Relaxed crystal structures

BaRe2O8·H2O (P-1), relaxed in r2SCANh:
{"group": "P-1", "cell": {"a": 7.322, "b": 7.454, "c": 15.457, "alpha": 90.23, "beta": 95.49, "gamma": 91.13}, "sites": [["Ba", "2i", 0.224, 0.3024, 0.3635], ["Ba", "2i", 0.2274, 0.6711, 0.8627], ["Re", "2i", 0.2319, 0.7921, 0.4946], ["Re", "2i", 0.2374, 0.1925, 0.9864], ["Re", "2i", 0.2721, 0.6322, 0.1456], ["Re", "2i", 0.3181, 0.3462, 0.65], ["O", "2i", 0.0116, 0.9148, 0.755], ["O", "2i", 0.0796, 0.8597, 0.5658], ["O", "2i", 0.0813, 0.1646, 0.0618], ["O", "2i", 0.1264, 0.6292, 0.4273], ["O", "2i", 0.1429, 0.3205, 0.9013], ["O", "2i", 0.151, 0.4757, 0.2015], ["O", "2i", 0.1984, 0.5152, 0.695], ["O", "2i", 0.2048, 0.6118, 0.0367], ["O", "2i", 0.2479, 0.3231, 0.5417], ["O", "2i", 0.2392, 0.8491, 0.1793], ["O", "2i", 0.2802, 0.1431, 0.6993], ["O", "2i", 0.2963, -0.0112, 0.9459], ["O", "2i", 0.2996, 0.9699, 0.4337], ["O", "2i", 0.4196, 0.7046, 0.5545], ["O", "2i", 0.4317, 0.2952, 0.0366], ["O", "2i", 0.45, 0.6057, 0.3399], ["O", "2i", 0.4975, 0.41, 0.8389], ["O", "2i", 0.4838, 0.1426, 0.2436], ["H", "2i", 0.0585, 0.0075, 0.2105], ["H", "2i", 0.0906, 0.9963, 0.7257], ["H", "2i", 0.4039, 0.0626, 0.2069], ["H", "2i", 0.4378, 0.9414, 0.7234]]}

K3B5O8(OH)2 (Fdd2), relaxed in r2SCANh:
{"group": "Fdd2", "cell": {"a": 13.764, "b": 19.291, "c": 7.625}, "sites": [["K", "8a", 0, 0, 0], ["K", "16b", 0.0139, 0.2184, 0.02], ["H", "16b", 0.1053, 0.3599, 0.3247], ["B", "8a", 0, 0, 0.4895], ["B", "16b", 0.0465, 0.3819, 0.0879], ["B", "16b", 0.0691, 0.1078, 0.3515], ["O", "16b", 0.0046, 0.1477, 0.4518], ["O", "16b", 0.0531, 0.4516, 0.1059], ["O", "16b", 0.0692, 0.0372, 0.3771], ["O", "16b", 0.0886, 0.3368, 0.2029], ["O", "16b", 0.123, 0.3899, 0.4878]]}

K3B5O8(OH)2 (C2), relaxed in r2SCANh:
{"group": "C2", "cell": {"a": 10.56, "b": 7.6, "c": 6.086, "beta": 107.34}, "sites": [["K", "2a", 0, 0.49, 0], ["K", "2b", 0, 0.2359, 0.5], ["K", "2b", 0, 0.7682, 0.5], ["B", "2a", 0, -0.0811, 0], ["B", "4c", 0.2041, 0.0795, 0.2419], ["B", "4c", 0.2241, 0.8379, 0.9775], ["O", "4c", 0.0701, 0.0191, 0.2034], ["O", "4c", 0.0936, 0.8004, 0.9327], ["O", "4c", 0.2838, 0.9616, 0.1389], ["O", "4c", 0.2018, 0.2607, 0.1466], ["O", "4c", 0.2716, 0.0918, 0.4938], ["H", "4c", 0.2617, 0.9806, 0.5623]]}

NaMg3(HAsO4)2(AsO4) (C2/c), relaxed in r2SCANh:
{"group": "C2/c", "cell": {"a": 11.921, "b": 12.29, "c": 6.734, "beta": 112.55}, "sites": [["Na", "4e", 0, 0.0268, 0.25], ["Mg", "4e", 0, 0.7236, 0.25], ["Mg", "8f", 0.2078, 0.1609, 0.618], ["H", "8f", 0.1131, 0.5091, 0.3054], ["As", "4e", 0, 0.3135, 0.25], ["As", "8f", 0.218, 0.115, 0.1112], ["O", "8f", 0.0345, 0.2354, 0.473], ["O", "8f", 0.1171, 0.3956, 0.2718], ["O", "8f", 0.1295, 0.4067, 0.8344], ["O", "8f", 0.1479, 0.0043, 0.5915], ["O", "8f", 0.1552, 0.1789, 0.8746], ["O", "8f", 0.2124, 0.1861, 0.3172]]}

KCaSiO3(OH) (P21), relaxed in r2SCANh:
{"group": "P2_1", "cell": {"a": 5.539, "b": 7.435, "c": 5.596, "beta": 118.92}, "sites": [["K", "2a", 0.145, 0, 0.2813], ["Ca", "2a", 0.4941, 0.2473, 0.0061], ["H", "2a", 0.4597, 0.7306, 0.4607], ["Si", "2a", 0.1802, 0.4889, 0.3719], ["O", "2a", 0.1525, 0.9984, 0.7867], ["O", "2a", 0.3099, 0.6714, 0.2908], ["O", "2a", 0.3041, 0.3237, 0.276], ["O", "2a", 0.3134, 0.4935, 0.7015]]}

NaCaSiO3(OH) (P21), relaxed in r2SCANh:
{"group": "P2_1", "cell": {"a": 5.392, "b": 7.019, "c": 5.445, "beta": 116.44}, "sites": [["Na", "2a", 0.1372, 0, 0.2565], ["Ca", "2a", 0.4959, 0.2483, 0.0071], ["H", "2a", 0.4595, 0.7314, 0.463], ["Si", "2a", 0.1564, 0.4882, 0.3736], ["O", "2a", 0.1752, 0.9974, 0.8021], ["O", "2a", 0.2887, 0.6846, 0.2949], ["O", "2a", 0.2882, 0.3072, 0.2884], ["O", "2a", 0.2646, 0.4952, 0.7027]]}

Zn2(AsO4)(OH) (Pnnm), relaxed in r2SCANh:
{"group": "Pnnm", "cell": {"a": 8.287, "b": 8.493, "c": 6.041}, "sites": [["Zn", "4e", 0, 0, 0.2479], ["Zn", "4g", 0.1357, 0.3657, 0], ["H", "4g", 0.2147, 0.0858, 0], ["As", "4g", 0.2492, 0.7453, 0], ["O", "4g", 0.1047, 0.6065, 0], ["O", "4g", 0.1072, 0.1288, 0], ["O", "4g", 0.4258, 0.646, 0], ["O", "8h", 0.2289, 0.8632, 0.2233]]}

LiZnAsO4·H2O (Pna21), relaxed in r2SCANh:
{"group": "Pna2_1", "cell": {"a": 11.016, "b": 8.212, "c": 5.092}, "sites": [["Li", "4a", 0.1833, 0.1743, 0], ["Zn", "4a", 0.1228, 0.3685, 0.4986], ["H", "4a", 0.0171, 0.96, 0.3463], ["H", "4a", 0.0341, 0.8312, 0.5721], ["As", "4a", 0.1673, 0.5825, 0.9942], ["O", "4a", 0.0186, 0.0843, 1.0049], ["O", "4a", 0.0416, 0.6827, 0.9043], ["O", "4a", 0.1642, 0.3928, 0.8667], ["O", "4a", 0.1832, 0.5662, 0.3224], ["O", "4a", 0.2125, 0.1808, 0.3691]]}
